Relaxed surfaces of YVO4 (I41/amd)

Miller indices refer to the conventional cell with roughly a = 7.1 Å, c = 6.3 Å. A slab's termination, or an adsorbate's site, needn't be the most stable one. Unless it was free, the lattice is the bulk crystal's, which may come from another functional.

A (100) slab (24 O, 6 V and 6 Y atoms), relaxed in r2SCAN:
36
Lattice="6.2846 0 0 0 7.1284 0 0 0 25.0526" pbc="T T F"
O 2.763 1.782 7.71
O 3.521 5.346 7.71
O 5.058 0.477 8.848
O 5.058 3.088 8.848
O 1.227 4.041 8.848
O 1.227 6.652 8.848
V 3.917 1.782 8.902
V 2.367 5.346 8.902
Y 0.827 1.782 9.03
Y 5.458 5.346 9.03
O 2.867 1.782 10.283
O 3.417 5.346 10.283
O 0.319 1.782 11.217
O 5.966 5.346 11.217
O 4.423 0.468 12.526
Y 2.382 1.782 12.526
V 5.505 1.782 12.526
O 4.423 3.096 12.526
O 1.861 4.032 12.526
V 0.78 5.346 12.526
Y 3.902 5.346 12.526
O 1.861 6.66 12.526
O 0.319 1.782 13.836
O 5.966 5.346 13.836
O 2.867 1.782 14.77
O 3.417 5.346 14.77
Y 0.827 1.782 16.022
Y 5.458 5.346 16.022
O 5.058 0.477 16.205
V 3.917 1.782 16.151
O 5.058 3.088 16.205
O 1.227 4.041 16.205
V 2.367 5.346 16.151
O 1.227 6.652 16.205
O 2.763 1.782 17.342
O 3.521 5.346 17.342

A (310) slab (40 O, 10 V and 10 Y atoms), relaxed in r2SCAN:
60
Lattice="6.2846 0 0 -3.1423 11.271 0 0 0 27.9334" pbc="T T F"
O -0.496 8.199 7.695
O 2.005 9.5 8.364
O 0.336 4.609 8.84
V 0.759 8.445 8.805
Y 3.903 8.343 9.009
O 1.814 7.102 9.207
O 4.318 6.224 9.493
O 5.9 1.255 9.984
V -0.799 5.014 9.97
Y 2.28 5.067 10.089
O -0.285 8.917 10.132
O 4.354 3.764 10.344
O 1.905 2.872 10.617
O 3.454 9.129 11.047
V 0.77 1.659 11.103
Y 3.961 1.713 11.229
O 0.247 5.453 11.275
O 1.923 0.413 11.467
O 1.286 10.826 11.895
O 2.806 5.775 12.152
Y -0.773 9.589 12.242
V 2.359 9.568 12.294
O -0.269 2.122 12.407
O 1.26 8.331 12.713
O -1.293 7.432 12.972
O 3.462 2.413 13.292
Y 0.751 6.2 13.397
V 3.914 6.189 13.392
O 3.451 9.987 13.527
O -1.286 4.946 13.812
O 1.286 4.071 14.122
O -0.308 10.301 14.406
Y -0.751 2.817 14.536
V 2.37 2.828 14.542
O 2.823 6.604 14.641
O 1.293 1.584 14.961
O 5.025 0.686 15.22
O 0.269 6.895 15.527
V 0.784 10.72 15.64
Y -2.369 10.699 15.692
O 3.478 3.242 15.781
O 1.856 9.461 16.038
O -1.923 8.604 16.467
O -0.247 3.564 16.658
Y 2.324 7.304 16.705
V -0.77 7.358 16.83
O -0.311 11.159 16.887
O 4.379 6.145 17.316
O 1.931 5.252 17.589
O 0.285 0.1 17.801
Y 4.005 3.95 17.844
O 0.385 7.761 17.949
V 0.799 4.003 17.963
O 1.966 2.793 18.44
O 4.471 1.915 18.727
Y 2.382 0.674 18.925
V 5.525 0.572 19.128
O -0.336 4.408 19.093
O 1.138 10.788 19.57
O 0.496 0.818 20.238
